Relaxed structures from a DFT study of an N dangling bond (backed by three Ga) near the interface of Si3N4 on the polar faces of GaN

They can include metastable forms and reference structures, such as a clean host or a free molecule. Learned potentials proposed many of the starting structures, and made any amorphous part.

A reaction's end (Ga75H23N146Si50), relaxed in HSE06:
294
Lattice="11.4786 0 0 -0.4415 11.4701 0 -0.2932 -0.2245 23.9293" pbc="T T T"
H 7.258 10.289 0.024
N 10.165 1.232 0.444
N 0.034 6.63 0.535
N 9.188 4.405 0.682
N 6.997 1.963 0.816
N 3.843 2.713 0.836
N 0.767 3.568 0.832
N 6.137 4.977 0.766
N 2.167 8.859 0.849
N 10.542 9.637 0.793
N 4.307 11.085 0.774
N 1.689 0.433 0.86
N 3.061 5.774 0.898
N 8.312 7.357 0.931
N 5.278 8.077 0.922
N 7.423 10.4 1.012
Ga 8.743 2.499 1.252
Ga 9.235 10.973 1.321
Ga 6.534 0.267 1.448
Ga 0.407 1.683 1.359
Ga 5.695 3.171 1.411
Ga 10.956 4.875 1.412
Ga 4.762 6.259 1.429
Ga 1.782 7.03 1.373
Ga 10.14 7.84 1.352
Ga 0.843 10.184 1.401
Ga 3.38 0.9 1.452
Ga 2.586 4.078 1.47
Ga 7.852 5.561 1.459
Ga 3.922 9.336 1.499
Ga 7.01 8.614 1.573
N 0.357 1.743 3.337
N 8.801 2.505 3.271
N 10.97 4.833 3.335
N 10.11 7.846 3.315
N 9.223 10.938 3.301
N 6.536 0.193 3.402
N 3.479 0.947 3.405
N 5.656 3.26 3.372
N 2.572 3.998 3.412
N 7.879 5.549 3.38
N 4.82 6.314 3.396
N 1.693 7.089 3.358
N 3.913 9.364 3.418
N 0.817 10.123 3.371
N 7.009 8.612 3.475
Ga 1.685 0.453 3.986
Ga 10.095 1.237 3.993
Ga 7.015 1.994 3.956
Ga 3.904 2.732 4.03
Ga 0.804 3.509 3.999
Ga 9.215 4.267 3.982
Ga 6.107 5.027 4.025
Ga 3.026 5.804 3.983
Ga -0.05 6.6 4.019
Ga 8.356 7.333 4.021
Ga 2.125 8.861 4.026
Ga 10.532 9.646 3.98
Ga 7.46 10.428 4.012
Ga 5.233 8.083 4.062
Ga 4.347 11.157 4.059
N 7.01 1.985 5.93
N 9.217 4.274 5.933
N 3.023 5.803 5.949
N 10.529 9.646 5.939
N 1.69 0.457 5.961
N 10.095 1.222 5.957
N 3.904 2.741 5.98
N 0.81 3.51 5.954
N 6.118 5.031 5.965
N -0.065 6.581 5.965
N 8.346 7.342 5.962
N 5.229 8.094 5.996
N 2.132 8.874 5.973
N 7.456 10.414 5.963
N 4.345 11.158 6.002
Ga 6.562 0.208 6.6
Ga 3.448 0.964 6.622
Ga 0.382 1.731 6.623
Ga 8.764 2.491 6.585
Ga 5.676 3.241 6.592
Ga 2.578 4.022 6.599
Ga 10.981 4.787 6.592
Ga 7.887 5.551 6.566
Ga 4.785 6.297 6.6
Ga 1.714 7.083 6.595
Ga 10.105 7.876 6.604
Ga 7.006 8.623 6.579
Ga 3.896 9.37 6.614
Ga 0.81 10.15 6.62
Ga 9.218 10.911 6.612
N 8.76 2.496 8.538
N 5.668 3.235 8.544
N 10.993 4.789 8.544
N 7.881 5.563 8.503
N 4.789 6.286 8.547
N 1.718 7.086 8.536
N 6.998 8.626 8.523
N 6.549 0.193 8.562
N 3.447 0.964 8.577
N 0.39 1.727 8.595
N 2.579 4.017 8.558
N 10.11 7.903 8.553
N 3.893 9.355 8.553
N 0.817 10.147 8.591
N 9.215 10.908 8.573
Ga 9.206 4.299 9.129
Ga -0.053 6.599 9.14
Ga 8.335 7.353 9.122
Ga 5.235 8.08 9.141
Ga 10.087 1.227 9.193
Ga 6.994 1.978 9.188
Ga 3.898 2.749 9.215
Ga 0.835 3.513 9.239
Ga 6.129 5.015 9.157
Ga 3.014 5.798 9.199
Ga 2.134 8.857 9.221
Ga 7.444 10.396 9.19
Ga 4.321 11.139 9.177
Ga 1.708 0.441 9.28
Ga 10.547 9.678 9.284
N 8.344 7.374 11.036
N 10.064 1.241 11.134
N 9.2 4.338 11.053
N 6.142 4.981 11.108
N 3.005 5.801 11.145
N -0.06 6.632 11.059
N 5.246 8.043 11.078
N 4.28 11.088 11.113
N 6.993 1.96 11.156
N 3.897 2.755 11.17
N 0.83 3.527 11.235
N 2.145 8.83 11.178
N 7.429 10.392 11.16
N 1.718 0.425 11.26
N 10.554 9.74 11.317
Ga 6.477 0.155 11.716
Ga 8.774 2.562 11.697
Ga 10.961 4.865 11.652
Ga 7.872 5.62 11.715
Ga 4.798 6.247 11.706
Ga 10.09 7.894 11.732
Ga 6.998 8.583 11.704
Ga 3.931 9.277 11.747
Ga 0.354 1.71 11.844
Ga 5.667 3.214 11.774
Ga 1.674 7.05 11.816
Ga 3.491 0.96 11.859
Ga 2.605 4.051 11.921
Ga 9.128 10.999 11.862
Ga 0.929 10.103 12.005
H 3.746 1.111 13.443
H 0.213 1.518 13.387
N 8.946 2.947 13.548
N 6.107 0.009 13.55
N 10.796 5.194 13.585
N 8.084 5.768 13.63
N 5.015 6.088 13.602
N 9.991 7.81 13.628
N 6.98 8.269 13.593
N 1.394 7.128 13.738
N 4.055 8.669 13.74
N 2.947 4.273 13.799
N 9.025 -0.003 13.938
N 5.575 3.124 13.871
H -0.016 4.532 14.008
N 1.565 9.811 13.958
H 6.544 3.378 14.091
Si 9.155 4.567 14.076
Si 8.397 7.408 14.148
H 4.263 9.602 14.125
Si 5.492 7.598 14.192
Si -0.224 6.831 14.262
Si 4.55 4.638 14.359
H 0.454 2.652 14.462
Si 2.379 8.334 14.479
H 9.322 10.973 14.487
Si 5.607 1.333 14.583
Si 6.96 11.179 14.621
Si 8.84 1.714 14.712
N 0.555 3.395 15.156
N 7.261 1.372 15.286
Si 2.176 3.907 15.27
Si 0.898 10.594 15.252
N 1.525 0.8 15.509
N 9.206 4.319 15.742
N 10.675 10.646 15.675
N 3.367 2.738 15.845
N 4.66 0.464 15.902
N 10.104 1.833 15.906
N 5.691 7.643 15.902
N 8.464 7.851 15.854
N 6.587 10.171 15.923
N -0.396 6.78 16.01
N 4.698 4.827 16.089
Si 10.615 3.456 16.169
N 2.803 8.038 16.167
Si -0.095 0.802 16.28
Si 3.024 1.176 16.279
H 9.045 5.105 16.356
N 1.945 5.25 16.402
Si 7.035 8.584 16.433
Si 9.801 7.577 16.894
Si 4.375 7.925 16.896
N 1.287 10.023 16.891
Si 5.272 10.863 16.914
Si 4.531 3.336 16.982
H 6.41 2.045 17.06
Si 0.487 5.747 17.15
Si 3.44 5.389 17.203
Si -0.364 10.194 17.294
N 4.244 9.574 17.518
N 11.066 4.21 17.61
Si 2.511 9.16 17.592
N 5.686 2.35 17.715
H 6.805 6.048 17.842
N 2.593 1.353 17.925
N 10.298 8.911 17.93
N -0.142 0.311 18
N 9.395 6.427 18.087
N 4.061 6.695 18.096
N 7.084 8.767 18.147
N 6.845 0.117 18.169
N 3.498 3.998 18.202
H 2.045 0.613 18.335
N 0.593 6.747 18.578
H 8.739 2.139 18.681
Si 7.925 5.988 18.796
Si 2.675 2.725 18.939
Si 7.368 10.359 18.871
Si 10.061 3.888 19.047
Si 5.903 1.275 19.146
N 9.653 2.206 19.118
N 8.354 4.423 19.336
N 2.108 8.842 19.325
Si 10.368 0.682 19.417
Si 10.562 6.511 19.372
N 8.977 10.672 19.492
Si 10.105 9.295 19.63
Si 6.502 8.123 19.711
Si 4.274 6.274 19.814
N 4.981 -0.066 19.947
Si 1.596 7.26 19.922
N 1.3 3.027 19.963
N 3.813 2.291 20.125
N 10.929 4.976 20.072
N 5.425 4.902 20.175
N 2.555 5.852 20.246
N 7.494 6.856 20.246
N 9.887 7.774 20.311
N 4.895 7.927 20.256
N 6.642 9.752 20.31
N 6.396 2.478 20.358
Si 7.112 4.041 20.436
N 2.14 0.318 20.5
Si 1.124 4.656 20.603
N -0.026 9.887 20.575
Si 1.719 10.061 20.565
Si 3.774 0.726 20.799
Si 4.896 3.363 20.756
Si 4.788 9.744 20.79
Si 1.134 1.6 21.05
N 10.993 0.932 21.136
H -0.383 10.698 21.094
N 0.682 7.355 21.529
Si 8.688 7.369 21.465
H 0.137 8.214 21.478
N 3.145 9.895 21.654
Si 7.263 10.089 21.91
N 8.374 0.275 22.151
N 7.371 4.286 22.172
N 0.777 4.829 22.316
N 8.197 8.738 22.319
N 4.522 3.632 22.415
N 9.544 6.023 22.358
N 5.532 10.146 22.393
H 7.572 0.818 22.488
N 4.077 0.935 22.473
Si 9.812 1.254 22.503
N 1.68 2.301 22.534
N 10.129 3.029 22.523
H 3.425 7.497 22.473
H 5.531 6.109 22.564
Si -0.17 6.231 22.635
Si 8.975 4.39 22.835
H 3.265 6.85 22.811
Si 5.8 4.71 22.943
Si 3.432 2.402 23.044
Si 0.385 3.351 23.039
Si 4.057 10.825 22.951
H 10.183 9.398 23.703
H 5.019 7.896 23.834
H 1.93 8.634 23.76
H 7.965 7.293 23.852

A reaction's end (Ga75H23N146Si50), relaxed in HSE06:
294
Lattice="11.4786 0 0 -0.4415 11.4701 0 -0.2932 -0.2245 23.9293" pbc="T T T"
H 7.258 10.287 0.024
N 10.165 1.232 0.444
N 0.034 6.631 0.535
N 9.188 4.405 0.682
N 6.998 1.963 0.816
N 3.843 2.713 0.836
N 0.767 3.568 0.831
N 6.138 4.978 0.765
N 2.167 8.859 0.849
N 10.543 9.637 0.792
N 4.307 11.085 0.773
N 1.689 0.433 0.86
N 3.061 5.774 0.898
N 8.312 7.357 0.931
N 5.278 8.077 0.922
N 7.423 10.4 1.011
Ga 8.743 2.499 1.252
Ga 9.235 10.973 1.32
Ga 6.534 0.267 1.447
Ga 0.407 1.683 1.359
Ga 5.695 3.171 1.411
Ga 10.956 4.875 1.412
Ga 4.762 6.26 1.429
Ga 1.782 7.03 1.373
Ga 10.14 7.84 1.352
Ga 0.843 10.185 1.4
Ga 3.38 0.9 1.452
Ga 2.586 4.078 1.47
Ga 7.852 5.561 1.458
Ga 3.922 9.336 1.498
Ga 7.01 8.614 1.573
N 0.357 1.743 3.337
N 8.801 2.505 3.271
N 10.97 4.833 3.335
N 10.11 7.846 3.314
N 9.223 10.938 3.301
N 6.536 0.193 3.402
N 3.479 0.947 3.404
N 5.657 3.26 3.371
N 2.572 3.998 3.412
N 7.879 5.549 3.38
N 4.82 6.314 3.395
N 1.693 7.089 3.357
N 3.913 9.364 3.418
N 0.817 10.123 3.371
N 7.009 8.612 3.474
Ga 1.685 0.453 3.986
Ga 10.095 1.237 3.993
Ga 7.015 1.994 3.956
Ga 3.904 2.732 4.03
Ga 0.804 3.509 3.999
Ga 9.215 4.267 3.981
Ga 6.108 5.027 4.024
Ga 3.026 5.804 3.982
Ga -0.05 6.6 4.019
Ga 8.357 7.332 4.021
Ga 2.125 8.861 4.025
Ga 10.532 9.646 3.98
Ga 7.46 10.428 4.012
Ga 5.233 8.083 4.062
Ga 4.347 11.157 4.058
N 7.009 1.985 5.929
N 9.217 4.274 5.933
N 3.023 5.803 5.948
N 10.529 9.646 5.939
N 1.69 0.457 5.96
N 10.095 1.222 5.957
N 3.904 2.741 5.979
N 0.81 3.51 5.954
N 6.118 5.03 5.965
N -0.065 6.581 5.965
N 8.346 7.342 5.962
N 5.229 8.094 5.995
N 2.132 8.874 5.973
N 7.456 10.414 5.963
N 4.345 11.158 6.001
Ga 6.562 0.208 6.6
Ga 3.448 0.964 6.622
Ga 0.382 1.731 6.622
Ga 8.765 2.491 6.584
Ga 5.676 3.241 6.592
Ga 2.579 4.022 6.599
Ga 10.981 4.787 6.592
Ga 7.887 5.551 6.566
Ga 4.786 6.297 6.6
Ga 1.714 7.083 6.594
Ga 10.105 7.876 6.604
Ga 7.006 8.623 6.579
Ga 3.897 9.37 6.614
Ga 0.81 10.15 6.619
Ga 9.218 10.911 6.612
N 8.76 2.496 8.538
N 5.668 3.235 8.543
N 10.993 4.789 8.543
N 7.881 5.563 8.503
N 4.789 6.286 8.547
N 1.718 7.086 8.536
N 6.998 8.626 8.522
N 6.549 0.193 8.561
N 3.447 0.964 8.577
N 0.39 1.727 8.595
N 2.579 4.017 8.557
N 10.11 7.903 8.553
N 3.893 9.355 8.553
N 0.817 10.147 8.59
N 9.215 10.908 8.572
Ga 9.206 4.299 9.128
Ga -0.053 6.599 9.139
Ga 8.335 7.352 9.121
Ga 5.235 8.08 9.141
Ga 10.087 1.227 9.193
Ga 6.994 1.978 9.188
Ga 3.898 2.749 9.215
Ga 0.835 3.513 9.239
Ga 6.129 5.015 9.157
Ga 3.014 5.798 9.199
Ga 2.134 8.857 9.22
Ga 7.444 10.396 9.189
Ga 4.32 11.139 9.177
Ga 1.708 0.441 9.28
Ga 10.547 9.678 9.284
N 8.344 7.374 11.036
N 10.063 1.241 11.133
N 9.2 4.337 11.052
N 6.142 4.981 11.108
N 3.005 5.801 11.145
N -0.06 6.632 11.059
N 5.246 8.043 11.077
N 4.281 11.088 11.113
N 6.993 1.96 11.155
N 3.896 2.755 11.17
N 0.829 3.527 11.235
N 2.145 8.83 11.178
N 7.429 10.392 11.159
N 1.718 0.424 11.259
N 10.553 9.74 11.317
Ga 6.477 0.155 11.716
Ga 8.774 2.562 11.697
Ga 10.961 4.865 11.651
Ga 7.872 5.62 11.714
Ga 4.798 6.247 11.706
Ga 10.09 7.894 11.731
Ga 6.998 8.583 11.704
Ga 3.931 9.277 11.746
Ga 0.354 1.71 11.843
Ga 5.667 3.214 11.773
Ga 1.674 7.05 11.816
Ga 3.49 0.959 11.858
Ga 2.605 4.051 11.921
Ga 9.128 10.999 11.862
Ga 0.929 10.103 12.005
H 3.744 1.111 13.443
H 0.213 1.518 13.387
N 8.947 2.947 13.548
N 6.107 0.009 13.55
N 10.796 5.194 13.585
N 8.084 5.767 13.629
N 5.015 6.088 13.602
N 9.991 7.81 13.627
N 6.98 8.269 13.593
N 1.394 7.128 13.738
N 4.055 8.669 13.74
N 2.948 4.273 13.799
N 9.025 -0.003 13.937
N 5.575 3.125 13.871
H -0.016 4.531 14.008
N 1.565 9.812 13.957
H 6.544 3.379 14.09
Si 9.155 4.568 14.076
Si 8.397 7.408 14.148
H 4.263 9.602 14.124
Si 5.492 7.598 14.191
Si -0.224 6.831 14.261
Si 4.55 4.638 14.358
H 0.454 2.652 14.461
Si 2.379 8.334 14.479
H 9.322 10.973 14.486
Si 5.607 1.334 14.583
Si 6.96 11.179 14.621
Si 8.841 1.714 14.712
N 0.555 3.395 15.155
N 7.261 1.373 15.285
Si 2.176 3.907 15.27
Si 0.898 10.594 15.252
N 1.526 0.8 15.509
N 9.207 4.319 15.742
N 10.675 10.646 15.675
N 3.367 2.738 15.845
N 4.66 0.464 15.901
N 10.105 1.833 15.906
N 5.691 7.643 15.902
N 8.464 7.851 15.853
N 6.588 10.171 15.923
N -0.396 6.78 16.009
N 4.699 4.827 16.088
Si 10.616 3.457 16.169
N 2.803 8.038 16.167
Si -0.095 0.802 16.28
Si 3.025 1.176 16.279
H 9.046 5.105 16.355
N 1.945 5.25 16.402
Si 7.035 8.584 16.433
Si 9.801 7.577 16.894
Si 4.375 7.925 16.896
N 1.287 10.022 16.891
Si 5.272 10.863 16.914
Si 4.531 3.337 16.981
H 6.41 2.046 17.06
Si 0.487 5.747 17.149
Si 3.44 5.389 17.203
Si -0.364 10.194 17.294
N 4.244 9.575 17.517
N 11.066 4.21 17.61
Si 2.51 9.16 17.592
N 5.686 2.35 17.714
H 6.805 6.048 17.842
N 2.594 1.352 17.925
N 10.298 8.911 17.93
N -0.142 0.311 18
N 9.395 6.428 18.087
N 4.061 6.695 18.096
N 7.084 8.766 18.147
N 6.845 0.117 18.169
N 3.498 3.998 18.201
H 2.049 0.611 18.336
N 0.593 6.748 18.577
H 8.741 2.139 18.676
Si 7.925 5.988 18.795
Si 2.675 2.725 18.939
Si 7.368 10.359 18.871
Si 10.061 3.888 19.046
Si 5.903 1.276 19.146
N 9.652 2.206 19.117
N 8.355 4.424 19.336
N 2.108 8.842 19.325
Si 10.368 0.683 19.417
Si 10.562 6.512 19.372
N 8.977 10.672 19.492
Si 10.105 9.296 19.63
Si 6.502 8.123 19.711
Si 4.274 6.275 19.814
N 4.98 -0.066 19.947
Si 1.596 7.261 19.922
N 1.299 3.027 19.962
N 3.813 2.291 20.124
N 10.929 4.976 20.072
N 5.425 4.902 20.175
N 2.555 5.853 20.246
N 7.494 6.856 20.246
N 9.887 7.774 20.31
N 4.894 7.927 20.256
N 6.642 9.752 20.31
N 6.396 2.478 20.358
Si 7.112 4.041 20.435
N 2.14 0.318 20.5
Si 1.124 4.656 20.603
N -0.026 9.887 20.576
Si 1.718 10.062 20.565
Si 3.774 0.727 20.798
Si 4.896 3.363 20.755
Si 4.787 9.745 20.789
Si 1.134 1.6 21.049
N 10.993 0.932 21.135
H -0.384 10.698 21.094
N 0.682 7.356 21.529
Si 8.688 7.37 21.465
H 0.138 8.215 21.478
N 3.144 9.895 21.654
Si 7.263 10.09 21.91
N 8.374 0.275 22.151
N 7.372 4.286 22.172
N 0.777 4.829 22.316
N 8.197 8.738 22.319
N 4.522 3.632 22.415
N 9.544 6.023 22.357
N 5.532 10.146 22.392
H 7.572 0.818 22.488
N 4.077 0.935 22.473
Si 9.812 1.254 22.503
N 1.68 2.301 22.534
N 10.129 3.029 22.523
H 3.427 7.499 22.476
H 5.532 6.109 22.562
Si -0.17 6.232 22.635
Si 8.975 4.39 22.835
H 3.259 6.856 22.816
Si 5.8 4.711 22.942
Si 3.431 2.403 23.043
Si 0.385 3.352 23.039
Si 4.057 10.826 22.951
H 10.184 9.398 23.703
H 5.019 7.897 23.834
H 1.93 8.634 23.759
H 7.965 7.293 23.852

A reaction's end (Ga75H23N146Si50), relaxed in r2SCAN:
294
Lattice="11.4786 0 0 -0.4415 11.4701 0 -0.2932 -0.2245 23.9293" pbc="T T T"
H 7.257 10.289 0.023
N 10.163 1.232 0.443
N 0.037 6.63 0.541
N 9.187 4.404 0.686
N 1.688 0.433 0.84
N 6.996 1.964 0.796
N 3.842 2.713 0.839
N 0.767 3.568 0.835
N 6.137 4.977 0.768
N 2.168 8.859 0.841
N 10.543 9.636 0.784
N 4.305 11.088 0.779
N 3.062 5.773 0.88
N 8.31 7.355 0.93
N 5.278 8.077 0.914
N 7.423 10.402 1.012
Ga 8.741 2.499 1.251
Ga 10.14 7.84 1.348
Ga 9.237 10.973 1.317
Ga 6.533 0.271 1.445
Ga 0.406 1.68 1.357
Ga 5.695 3.169 1.411
Ga 10.954 4.875 1.418
Ga 4.761 6.26 1.425
Ga 1.786 7.029 1.37
Ga 0.844 10.185 1.391
Ga 3.376 0.9 1.454
Ga 2.586 4.081 1.47
Ga 7.851 5.56 1.462
Ga 3.922 9.336 1.495
Ga 7.009 8.615 1.569
N 0.359 1.742 3.335
N 8.799 2.504 3.269
N 10.97 4.832 3.339
N 10.11 7.847 3.311
N 9.224 10.938 3.297
N 6.536 0.196 3.399
N 3.477 0.947 3.404
N 5.657 3.259 3.37
N 2.573 4 3.411
N 7.879 5.549 3.382
N 4.819 6.315 3.391
N 1.695 7.089 3.354
N 3.913 9.364 3.414
N 0.817 10.124 3.363
N 7.008 8.613 3.471
Ga 1.684 0.451 3.988
Ga 10.095 1.237 3.991
Ga 7.015 1.995 3.959
Ga 3.904 2.733 4.03
Ga 0.805 3.509 3.999
Ga 9.214 4.267 3.982
Ga 6.106 5.028 4.023
Ga 3.027 5.805 3.985
Ga -0.049 6.602 4.017
Ga 8.357 7.334 4.02
Ga 2.124 8.862 4.022
Ga 10.533 9.647 3.976
Ga 7.46 10.429 4.008
Ga 5.233 8.083 4.06
Ga 4.347 11.157 4.056
N 7.01 1.987 5.93
N 9.217 4.274 5.933
N 3.023 5.805 5.949
N 10.53 9.647 5.936
N 1.689 0.458 5.961
N 10.095 1.224 5.955
N 3.904 2.742 5.979
N 0.811 3.51 5.954
N 6.118 5.032 5.964
N -0.064 6.582 5.963
N 8.346 7.344 5.959
N 5.229 8.095 5.993
N 2.132 8.876 5.97
N 7.456 10.415 5.96
N 4.345 11.16 5.999
Ga 6.562 0.209 6.599
Ga 3.448 0.965 6.622
Ga 0.381 1.732 6.624
Ga 8.765 2.492 6.586
Ga 5.676 3.243 6.593
Ga 2.578 4.023 6.6
Ga 10.982 4.788 6.591
Ga 7.887 5.552 6.564
Ga 4.786 6.299 6.6
Ga 1.714 7.086 6.594
Ga 10.106 7.878 6.602
Ga 7.006 8.625 6.577
Ga 3.896 9.371 6.612
Ga 0.811 10.152 6.621
Ga 9.218 10.912 6.61
N 8.76 2.497 8.538
N 5.668 3.237 8.544
N 10.994 4.791 8.543
N 7.882 5.566 8.501
N 4.79 6.288 8.546
N 1.719 7.089 8.535
N 6.998 8.628 8.52
N 6.549 0.195 8.56
N 3.447 0.967 8.577
N 0.39 1.728 8.597
N 2.578 4.019 8.559
N 10.111 7.905 8.551
N 3.893 9.357 8.551
N 0.818 10.15 8.592
N 9.216 10.91 8.57
Ga 9.206 4.301 9.128
Ga -0.052 6.601 9.139
Ga 8.336 7.355 9.12
Ga 5.235 8.083 9.139
Ga 10.088 1.228 9.196
Ga 6.995 1.979 9.188
Ga 3.899 2.751 9.217
Ga 0.835 3.514 9.242
Ga 6.13 5.018 9.156
Ga 3.014 5.801 9.198
Ga 2.135 8.86 9.222
Ga 7.445 10.398 9.187
Ga 4.319 11.142 9.176
Ga 1.708 0.443 9.284
Ga 10.547 9.681 9.284
N 8.345 7.377 11.035
N 10.065 1.243 11.135
N 9.199 4.341 11.051
N 6.142 4.985 11.107
N 3.006 5.802 11.144
N -0.059 6.635 11.057
N 5.246 8.047 11.075
N 4.277 11.094 11.111
N 6.994 1.961 11.156
N 3.897 2.757 11.171
N 0.828 3.527 11.239
N 2.146 8.833 11.179
N 7.431 10.394 11.155
N 1.719 0.429 11.268
N 10.556 9.743 11.316
Ga 6.477 0.155 11.713
Ga 8.775 2.564 11.697
Ga 10.961 4.868 11.652
Ga 7.872 5.623 11.714
Ga 4.798 6.252 11.703
Ga 10.092 7.898 11.73
Ga 6.999 8.587 11.701
Ga 3.933 9.283 11.749
Ga 5.669 3.218 11.774
Ga 1.676 7.051 11.816
Ga 3.492 0.965 11.863
Ga 0.351 1.712 11.854
Ga 2.604 4.053 11.923
Ga 9.128 11 11.868
Ga 0.93 10.104 12.01
H 3.774 1.122 13.445
H 0.207 1.519 13.391
N 6.101 -0.013 13.544
N 8.945 2.949 13.549
N 10.792 5.199 13.584
N 8.081 5.774 13.631
N 5.012 6.099 13.599
N 9.996 7.819 13.627
N 6.982 8.28 13.59
N 1.401 7.124 13.738
N 4.058 8.678 13.741
N 2.95 4.271 13.797
N 9.025 -0.011 13.931
N 5.578 3.131 13.862
H -0.015 4.534 14.003
N 1.567 9.812 13.957
H 6.55 3.379 14.086
Si 9.149 4.571 14.08
Si 8.4 7.418 14.146
H 4.263 9.615 14.123
Si 5.495 7.607 14.192
Si -0.219 6.835 14.262
H 0.444 2.655 14.448
Si 4.556 4.645 14.353
Si 2.383 8.332 14.479
H 9.323 10.962 14.48
Si 5.592 1.321 14.568
Si 6.958 11.167 14.615
Si 8.832 1.71 14.708
N 0.549 3.394 15.149
Si 0.892 10.593 15.25
N 7.252 1.367 15.273
Si 2.173 3.899 15.264
N 1.518 0.8 15.504
N 9.2 4.323 15.746
N 10.667 10.639 15.675
N 3.365 2.73 15.845
N 4.653 0.449 15.9
N 10.093 1.83 15.907
N 5.693 7.642 15.903
N 8.467 7.854 15.853
N 6.588 10.167 15.924
N -0.39 6.783 16.011
N 4.708 4.825 16.084
Si 10.61 3.454 16.171
N 2.803 8.036 16.167
Si -0.106 0.799 16.279
Si 3.018 1.169 16.277
H 9.041 5.112 16.359
N 1.95 5.248 16.395
Si 7.037 8.581 16.439
Si 9.802 7.579 16.895
Si 4.374 7.92 16.898
N 1.286 10.021 16.892
Si 5.27 10.857 16.915
Si 4.537 3.333 16.976
H 6.421 2.051 17.057
Si 0.497 5.746 17.149
Si 3.446 5.385 17.2
Si -0.366 10.192 17.296
N 4.247 9.57 17.528
N 11.07 4.203 17.61
Si 2.509 9.161 17.598
N 5.696 2.352 17.714
H 6.804 6.038 17.837
N 2.595 1.343 17.927
N 10.298 8.911 17.937
N -0.146 0.31 18.002
N 9.391 6.428 18.085
N 4.063 6.69 18.097
N 6.856 0.113 18.168
N 3.497 3.992 18.194
N 7.087 8.76 18.151
H 2.052 0.6 18.341
H 8.743 2.129 18.646
N 0.595 6.744 18.581
Si 7.921 5.983 18.793
Si 2.669 2.723 18.935
Si 7.373 10.354 18.878
Si 10.059 3.879 19.049
Si 5.917 1.268 19.146
N 9.641 2.198 19.12
N 8.352 4.417 19.332
N 2.105 8.842 19.332
Si 10.363 0.679 19.418
Si 10.56 6.505 19.37
N 8.978 10.667 19.503
Si 10.107 9.29 19.641
Si 6.501 8.118 19.717
Si 4.274 6.27 19.819
N 4.978 -0.066 19.947
Si 1.597 7.26 19.931
N 1.29 3.02 19.959
N 3.802 2.299 20.13
N 10.924 4.971 20.074
N 5.426 4.897 20.166
N 2.555 5.847 20.25
N 7.494 6.852 20.248
N 9.891 7.766 20.314
N 4.892 7.921 20.264
N 6.64 9.749 20.315
N 6.395 2.467 20.365
Si 7.117 4.027 20.436
N 2.141 0.315 20.507
Si 1.121 4.647 20.605
N -0.03 9.883 20.593
Si 1.716 10.059 20.578
Si 3.775 0.735 20.797
Si 4.893 3.365 20.755
Si 4.783 9.737 20.796
N 10.989 0.931 21.135
Si 1.13 1.594 21.053
H -0.39 10.695 21.111
N 0.692 7.361 21.547
Si 8.69 7.366 21.47
H 0.152 8.224 21.505
N 3.139 9.882 21.667
Si 7.26 10.09 21.916
N 8.365 0.281 22.149
N 7.372 4.282 22.174
N 0.778 4.828 22.319
N 8.203 8.741 22.322
N 4.521 3.638 22.417
N 9.546 6.022 22.363
N 5.53 10.142 22.401
H 7.565 0.819 22.506
N 4.081 0.937 22.473
Si 9.806 1.255 22.5
N 1.679 2.299 22.535
N 10.128 3.03 22.521
H 3.424 7.498 22.478
H 5.543 6.114 22.564
Si -0.163 6.235 22.645
Si 8.974 4.39 22.837
H 3.256 6.853 22.813
Si 5.801 4.714 22.947
Si 3.432 2.404 23.046
Si 0.386 3.351 23.042
Si 4.053 10.825 22.958
H 1.931 8.632 23.749
H 10.181 9.397 23.692
H 7.959 7.286 23.848
H 5.02 7.9 23.824
